Relaxed structures: CdSn2O2Br2

The amount of N in a sheet of CdSn2O2Br2 was varied, by putting it in place of one O atom in cells of 35, 21 and 14 atoms. In each cell the atoms and the in-plane lattice relaxed.

A sheet of CdSn2O2Br2, relaxed in r2SCAN:
7
Lattice="6.6198 0.0573 0 -1.0834 3.5722 0 0 0 17.0953" pbc="T T F"
Br -0.158 1.902 6.558
Sn 3.23 0.98 7.106
O 3.366 2.971 8.149
Cd 0 0 8.548
O 2.17 0.658 8.946
Sn 2.307 2.65 9.989
Br 5.695 1.727 10.537

A sheet of CdSn2O2Br2, relaxed in PBEsol:
7
Lattice="6.4891 0.0203 0 -1.082 3.5675 0 0 0 17.0953" pbc="T T F"
Br -0.099 1.918 6.564
Sn 3.137 0.951 7.09
O 3.292 2.946 8.13
Cd 0 0 8.548
O 2.115 0.641 8.966
Sn 2.27 2.636 10.005
Br 5.506 1.67 10.531

N substituting for O in a sheet of CdSn2O2Br2, 10% N, spin-polarized, relaxed in r2SCAN:
35
Lattice="-8.7933 7.0886 0 -3.3742 -10.7789 0 0 0 17.0953" pbc="T T F"
Br -3.497 -8.865 6.545
Br -4.686 -5.3 6.546
Br -5.593 -1.725 6.549
Br -6.693 1.901 6.549
Br -7.925 5.378 6.546
Sn -7.86 -6.259 7.107
Sn -2.303 -2.677 7.107
Sn -3.454 0.904 7.079
Sn -8.915 -2.676 7.165
Sn -9.983 0.847 7.165
O -6.669 -7.873 8.121
N -8.784 -0.713 8.137
O -2.209 -0.673 8.121
O -7.715 -4.23 8.186
O -9.849 2.806 8.186
Cd -4.511 -7.204 8.499
Cd -6.67 -0.072 8.546
Cd -0.044 -0.031 8.499
Cd -5.535 -3.615 8.564
Cd -7.694 3.505 8.564
O -4.486 0.59 8.926
O -2.35 -6.552 8.958
O -10.051 -3.062 8.958
O -3.341 -3 8.964
O -5.529 4.212 8.964
Sn -9.957 -1.069 9.887
Sn -8.774 -4.616 10.015
Sn -2.15 -4.551 10.015
Sn -3.257 -0.981 9.978
Sn -4.337 2.58 9.978
Br -4.17 -9.069 10.524
Br -5.417 -5.555 10.523
Br -8.674 5.183 10.523
Br -6.336 -1.943 10.588
Br -7.432 1.669 10.588

N substituting for O in a sheet of CdSn2O2Br2, 10% N, spin-polarized, relaxed in PBEsol:
35
Lattice="-8.648 7.1201 0 -3.2359 -10.7244 0 0 0 17.0953" pbc="T T F"
Br -5.398 -1.676 6.536
Br -6.502 1.964 6.536
Br -3.281 -8.789 6.554
Br -4.48 -5.24 6.562
Br -7.718 5.437 6.562
Sn -7.674 -6.195 7.085
Sn -2.257 -2.662 7.085
Sn -3.407 0.915 7.057
Sn -8.738 -2.611 7.156
Sn -9.799 0.886 7.156
O -6.466 -7.81 8.098
N -8.578 -0.653 8.113
O -2.149 -0.649 8.098
O -7.517 -4.167 8.159
O -9.648 2.859 8.159
Cd -4.362 -7.158 8.512
Cd -6.525 -0.03 8.534
Cd -0.038 -0.022 8.512
Cd -5.394 -3.566 8.565
Cd -7.548 3.538 8.565
O -4.416 0.609 8.934
O -2.256 -6.521 8.993
O -9.817 -2.987 8.993
O -3.262 -2.966 8.978
O -5.442 4.224 8.978
Sn -9.669 -0.984 9.924
Sn -8.526 -4.538 10.032
Sn -2.045 -4.514 10.032
Sn -3.16 -0.951 9.985
Sn -4.238 2.605 9.985
Br -4.145 -9.051 10.517
Br -5.327 -5.522 10.522
Br -8.58 5.202 10.522
Br -6.286 -1.932 10.585
Br -7.382 1.683 10.585

N substituting for O in a sheet of CdSn2O2Br2, 16.7% N, spin-polarized, relaxed in r2SCAN:
21
Lattice="4.453 7.2034 0 -7.7042 3.5162 0 0 0 17.0953" pbc="T T F"
Br -1.223 5.461 6.511
Br -2.318 9.072 6.511
Br -0.108 1.918 6.591
Sn 1.035 8.118 7.097
Sn -4.463 4.514 7.152
Sn 2.166 4.544 7.152
N -4.36 6.482 8.12
O -3.257 2.901 8.165
O 2.272 6.555 8.165
Cd -1.122 3.603 8.532
Cd -2.236 7.126 8.513
Cd -3.267 10.674 8.532
O -0.048 7.789 8.919
O -5.549 4.115 8.978
O 1.041 4.273 8.978
Sn -5.48 6.142 9.894
Sn -4.346 2.55 9.999
Sn 1.172 6.242 9.999
Br -0.708 1.736 10.551
Br -1.938 5.255 10.57
Br -3.027 8.846 10.57

N substituting for O in a sheet of CdSn2O2Br2, 16.7% N, spin-polarized, relaxed in PBEsol:
21
Lattice="4.3014 7.1491 0 -7.548 3.5552 0 0 0 17.0953" pbc="T T F"
Br -1.153 5.462 6.51
Br -2.254 9.09 6.51
Br -0.037 1.937 6.587
Sn -4.412 4.536 7.144
Sn 2.07 4.494 7.144
Sn 0.923 8.073 7.07
O -3.198 2.92 8.13
N -4.28 6.495 8.104
O 2.182 6.513 8.13
Cd -1.111 3.595 8.539
Cd -2.221 7.119 8.511
Cd -3.255 10.666 8.539
O -0.112 7.759 8.933
O -5.449 4.143 9.006
O 0.99 4.245 9.006
Sn -5.323 6.178 9.939
Sn -4.226 2.582 10.011
Sn 1.14 6.222 10.011
Br -0.852 1.69 10.53
Br -2.022 5.215 10.573
Br -3.113 8.813 10.573

N substituting for O in a sheet of CdSn2O2Br2, 25% N, relaxed in r2SCAN:
14
Lattice="6.5662 0.0568 0 -2.1492 7.1424 0 0 0 17.0953" pbc="T T F"
Br -1.328 5.465 6.467
Br -0.02 1.924 6.552
Sn 3.2 1.01 7.117
Sn 2.147 4.551 7.17
N 3.295 2.97 8.1
O 2.287 6.519 8.19
Cd 5.394 3.625 8.512
Cd 4.413 7.159 8.537
O 2.138 0.594 8.953
O 0.989 4.263 8.968
Sn 2.202 2.627 9.893
Sn 1.183 6.209 10.023
Br 5.884 1.786 10.587
Br 4.625 5.32 10.598

N substituting for O in a sheet of CdSn2O2Br2, 25% N, relaxed in PBEsol:
14
Lattice="6.4131 0.0084 0 -2.1517 7.1385 0 0 0 17.0953" pbc="T T F"
Br 0.023 1.932 6.539
Br -1.25 5.492 6.475
Sn 3.095 0.985 7.099
Sn 2.039 4.506 7.151
N 3.206 2.945 8.082
O 2.184 6.479 8.156
Cd 5.247 3.576 8.515
Cd 4.259 7.109 8.543
O 2.084 0.585 8.979
O 0.921 4.232 8.984
Sn 2.171 2.618 9.919
Sn 1.136 6.188 10.034
Br 5.644 1.704 10.583
Br 4.409 5.255 10.608
